Relaxed surfaces of SiTiS (P4/nmm)

Miller indices refer to the conventional cell with roughly a = 3.4 Å, c = 7.6 Å. A slab's termination, or an adsorbate's site, needn't be the most stable one. Unless it was free, the lattice is the bulk crystal's, which may come from another functional.

A (001) slab (4 S, 4 Si and 4 Ti atoms), relaxed in r2SCAN:
12
Lattice="3.4148 0 0 0 3.4148 0 0 0 28.1428" pbc="T T F"
S 2.561 2.561 7.276
Ti 0.854 0.854 8.209
Si 2.561 0.854 10.243
Si 0.854 2.561 10.243
Ti 2.561 2.561 12.306
S 0.854 0.854 13.137
S 2.561 2.561 15.006
Ti 0.854 0.854 15.837
Si 2.561 0.854 17.9
Si 0.854 2.561 17.9
Ti 2.561 2.561 19.934
S 0.854 0.854 20.867

A (111) slab (10 S, 10 Si and 10 Ti atoms), relaxed in r2SCAN:
30
Lattice="4.8292 0 0 2.4146 8.0266 0 0 0 24.9746" pbc="T T F"
S 2.415 2.286 7.496
Ti 4.829 1.604 7.718
Si 3.623 7.29 7.768
Si 6.036 7.29 7.768
S 4.829 4.169 8.098
Ti 2.415 4.872 8.505
Ti 2.415 0.882 9.712
S 4.829 1.67 10.024
Si 3.623 6.578 10.116
Si 6.036 6.578 10.116
S 2.415 3.442 10.472
Ti 4.829 4.224 10.702
Ti 4.829 0.129 11.984
S 2.415 0.946 12.201
Si 3.624 5.847 12.487
Si 6.034 5.847 12.487
S 4.829 2.722 12.773
Ti 2.415 3.539 12.991
Ti 4.829 7.471 14.272
S 4.829 0.227 14.502
Si 3.623 5.117 14.859
Si 6.036 5.117 14.859
S 2.415 1.998 14.951
Ti 4.829 2.786 15.263
Ti 2.415 6.823 16.469
S 4.829 7.526 16.876
Si 3.623 4.405 17.207
Si 6.036 4.405 17.207
Ti 2.415 2.064 17.256
S 4.829 1.383 17.478

A (212) slab (16 S, 16 Si and 16 Ti atoms), relaxed in r2SCAN:
48
Lattice="7.6357 0 0 1.5271 8.2416 0 0 0 26.0298" pbc="T T F"
S 8.087 6.869 7.362
Si 7.357 2.036 7.497
Ti 2.51 7.85 8.116
Si 1.916 2.126 8.364
Ti 8.177 4.506 8.5
S 4.927 7.492 8.63
S 2.773 5.367 8.741
Si 4.19 2.404 8.948
Ti 5.71 0.217 9.177
Si 6.484 2.758 9.649
Ti 4.911 4.986 9.867
S 7.22 5.982 10.183
S 1.856 7.998 10.305
Si 1.14 2.977 10.511
Ti 2.677 0.766 10.613
Si 3.453 3.23 11.173
Ti 1.911 5.48 11.197
S 4.962 0.293 11.592
S 4.192 6.52 11.614
Si 5.725 3.548 11.921
Ti 7.243 1.379 12.023
Ti 6.493 6.025 12.629
Si 8.011 3.838 12.67
S 1.918 0.848 13.005
S 8.772 7.076 13.025
Ti 4.197 1.898 13.401
Si 2.679 4.085 13.36
Ti 3.447 6.544 14.007
Si 4.965 4.376 14.109
S 6.498 1.403 14.416
S 5.728 7.63 14.438
Ti 1.143 2.444 14.833
Si 7.237 4.693 14.857
Ti 8.013 7.158 15.417
Si 1.914 4.946 15.518
S 2.725 8.167 15.725
S 3.47 1.941 15.847
Ti 5.779 2.937 16.163
Si 4.206 5.165 16.381
Ti 4.979 7.707 16.853
Si 6.5 5.52 17.082
S 7.917 2.556 17.289
S 5.763 0.431 17.399
Ti 2.513 3.417 17.529
Si 1.139 5.798 17.666
Ti 0.545 0.073 17.914
Si 3.333 5.887 18.533
S 2.603 1.054 18.668

A (110) slab (20 S, 20 Si and 20 Ti atoms), relaxed in r2SCAN:
60
Lattice="4.8292 0 0 0 15.3096 0 0 0 26.773" pbc="T T F"
Si 1.207 0 7.329
Si 3.622 0 7.329
S 2.415 4.842 8.441
S 0 10.468 8.441
S 0 2.909 8.504
S 2.415 12.401 8.504
Ti 2.415 2.127 8.696
Ti 0 13.183 8.696
Ti 0 5.409 8.876
Ti 2.415 9.901 8.876
Si 1.207 7.655 9.606
Si 3.622 7.655 9.606
Si 1.207 0 9.72
Si 3.622 0 9.72
Ti 0 2.083 10.966
S 2.415 2.909 10.992
Ti 2.415 5.586 10.984
Ti 0 9.723 10.984
S 0 12.401 10.992
Ti 2.415 13.226 10.966
S 0 4.73 11.07
S 2.415 10.579 11.07
Si 1.207 7.655 12.112
Si 3.622 7.655 12.112
Si 1.207 0 12.191
Si 3.622 0 12.191
Ti 2.415 2.052 13.376
S 0 2.88 13.391
S 2.415 4.775 13.382
Ti 0 5.603 13.397
Ti 2.415 9.707 13.397
S 0 10.535 13.382
S 2.415 12.43 13.391
Ti 0 13.258 13.376
Si 1.207 7.655 14.582
Si 3.622 7.655 14.582
Si 1.207 0 14.661
Si 3.622 0 14.661
S 2.415 2.924 15.703
S 0 12.385 15.703
Ti 0 2.069 15.789
S 0 4.746 15.781
Ti 2.415 5.572 15.807
Ti 0 9.738 15.807
S 2.415 10.564 15.781
Ti 2.415 13.241 15.789
Si 1.207 7.655 17.053
Si 3.622 7.655 17.053
Si 1.207 0 17.167
Si 3.622 0 17.167
Ti 2.415 2.246 17.897
Ti 0 13.064 17.897
Ti 0 5.528 18.077
Ti 2.415 9.782 18.077
S 0 2.813 18.332
S 2.415 4.746 18.269
S 0 10.563 18.269
S 2.415 12.496 18.332
Si 1.207 7.655 19.444
Si 3.622 7.655 19.444

A (211) slab (14 S, 14 Si and 14 Ti atoms), relaxed in r2SCAN:
42
Lattice="7.6357 0 0 -3.0543 7.8057 0 0 0 24.7998" pbc="T T F"
S 3.533 5.672 7.288
Si 4.937 1.007 7.453
Ti 3.643 3.232 8.107
Si 7.226 0.97 8.169
Ti -2.066 6.466 8.256
S 5.843 3.951 8.494
S 0.326 5.973 8.733
Si 1.88 1.212 8.812
Ti 2.608 6.901 9.372
Ti 0.345 3.358 9.519
Si 4.201 1.273 9.709
S 2.649 4.289 9.992
Si 6.49 1.418 10.479
S 4.929 6.238 10.457
Ti 4.966 3.62 10.918
Ti -0.374 7.199 10.902
Si 1.15 1.563 11.235
S -0.388 4.571 11.502
S 1.911 6.55 11.787
Si 3.43 1.714 12.02
Ti 1.938 3.872 12.357
Ti 4.171 7.519 12.443
Si 5.732 1.871 12.78
S 4.197 4.841 13.012
S -1.14 6.819 13.298
Si 0.377 2.023 13.565
Ti -1.153 4.192 13.897
Ti 1.142 7.771 13.882
Si 2.673 2.167 14.32
S 1.179 5.153 14.343
S 3.46 7.102 14.808
Si 4.962 2.312 15.091
Ti 1.182 0.228 15.28
Ti 3.5 4.49 15.428
Si -0.353 2.373 15.988
S -1.854 5.418 16.067
S 0.265 7.44 16.306
Ti 0.539 4.925 16.543
Si 1.937 2.615 16.631
Ti 5.519 0.353 16.693
Si 4.226 2.578 17.347
S 2.576 5.719 17.511

A (313) slab (22 S, 22 Si and 22 Ti atoms), relaxed in r2SCAN:
66
Lattice="8.3819 0 0 -1.3912 10.7085 0 0 0 26.3666" pbc="T T F"
S 0.174 9.328 7.384
Si 5.035 9.497 7.525
S 0.176 6.024 8.332
Ti 0.215 0.357 8.362
Si 5.062 6.082 8.507
Ti 2.486 9.705 8.57
Si 5.956 0.792 8.672
Ti 7.193 7.963 9.012
S 2.608 0.984 9.077
S 0.14 2.707 9.205
Si 5.27 2.866 9.548
Ti 2.47 6.389 9.536
Si 4.512 8.19 9.519
Ti 7.136 4.76 9.978
S 1.173 8.354 10.128
S -1.21 10.118 10.445
Ti 2.589 2.985 10.489
Si 4.498 4.935 10.535
Si 3.868 10.301 10.674
Ti 7.156 1.477 11.028
S 1.189 5.01 11.073
S 7.167 6.904 11.306
Ti 1.259 10.524 11.407
Si 4.59 1.707 11.631
Si 3.835 7.02 11.658
Ti 5.704 8.882 12.007
S 1.216 1.788 12.093
S 7.202 3.671 12.298
Ti 1.257 7.234 12.41
Si 3.866 3.773 12.667
Si 3.147 9.112 12.691
Ti 5.736 5.644 12.949
S -0.181 9.219 13.075
S 7.207 0.405 13.292
Ti 1.289 3.98 13.418
Si 3.879 0.512 13.675
Si 3.16 5.851 13.699
Ti 5.769 2.39 13.956
S -0.176 5.953 14.069
S 5.81 7.836 14.273
Ti 1.322 0.742 14.36
Si 3.191 2.604 14.708
Si 2.436 7.917 14.736
Ti 4.375 9.809 14.959
S -0.142 2.72 15.061
S 5.837 4.614 15.293
Ti -0.13 8.147 15.339
Si 1.767 10.032 15.693
Si 2.528 4.689 15.832
Ti 4.437 6.639 15.877
S 6.845 10.215 15.922
S 5.853 1.27 16.239
Ti -0.11 4.864 16.389
Si 2.514 1.434 16.847
Ti 4.556 3.235 16.83
Si 1.756 6.758 16.819
S 6.886 6.917 17.162
S 4.418 8.64 17.289
Ti -0.167 1.661 17.354
Si 1.07 8.832 17.695
Ti 3.149 10.628 17.797
Si 1.964 3.542 17.86
S 6.85 3.6 18.034
Ti 6.811 9.267 18.005
Si 1.99 0.127 18.842
S 6.851 0.296 18.983

A (321) slab (22 S, 22 Si and 22 Ti atoms), relaxed in r2SCAN:
66
Lattice="9.0508 0 0 2.6091 10.4925 0 0 0 25.0033" pbc="T T F"
Si 7.215 3.588 7.536
S 7.645 8.153 7.582
Si 8.089 1.4 7.812
S 10.72 7.254 7.839
Ti 9.77 9.397 7.795
Ti 8.344 5.946 8.42
Si 3.232 10.082 8.427
S 1.172 4.286 8.546
Ti 3.328 5.711 8.651
S 4.049 3.347 8.772
Si 4.495 8.075 8.856
Ti 1.79 1.935 9.316
Si 5.823 6.107 9.321
Ti 5.933 1.807 9.393
S 3.721 0.367 9.461
Si 7.103 4.109 9.875
S 9.15 9.82 9.939
Ti 6.925 8.463 10.082
Si 8.381 2.079 10.289
Ti 2.134 8.253 10.261
S 8.935 6.859 10.529
Si 0.624 0.11 10.822
S 2.719 5.837 10.868
Ti 4.729 4.295 11.142
Ti 9.515 4.433 11.068
Si 4.54 8.618 11.265
S 2.454 2.891 11.443
S 5.316 1.901 11.705
Si 5.829 6.641 11.748
Ti 3.043 0.465 11.943
Ti 7.309 0.326 12.099
Si 7.116 4.657 12.289
S 7.62 9.413 12.356
S 10.514 8.388 12.647
Si 8.409 2.652 12.714
Ti 8.216 6.982 12.905
Ti 3.431 6.843 13.06
Si 0.645 0.668 13.255
S 10.209 5.408 13.298
S 4.02 4.418 13.56
Si 4.543 9.184 13.738
Ti 6.01 2.876 13.936
Ti 1.745 3.014 13.861
S 3.755 1.472 14.135
Si 5.85 7.198 14.181
S 6.59 0.45 14.474
Si 7.144 5.229 14.715
Ti 6.949 9.548 14.743
Ti 11.209 9.338 14.921
Si 8.422 3.2 15.129
S 8.984 7.981 15.065
S 2.753 6.942 15.543
Ti 9.592 5.502 15.61
Si 0.651 1.202 15.682
Ti 4.684 5.374 15.687
Si 4.588 9.726 16.148
S 2.425 3.962 16.232
Ti 3.146 1.598 16.353
S 5.303 3.022 16.458
Ti 7.181 1.363 16.584
Si 5.851 7.719 16.577
S 4.805 0.055 17.164
Si 7.436 5.909 17.192
Ti 8.364 8.404 17.209
S 10.489 9.648 17.421
Si 8.31 3.721 17.467
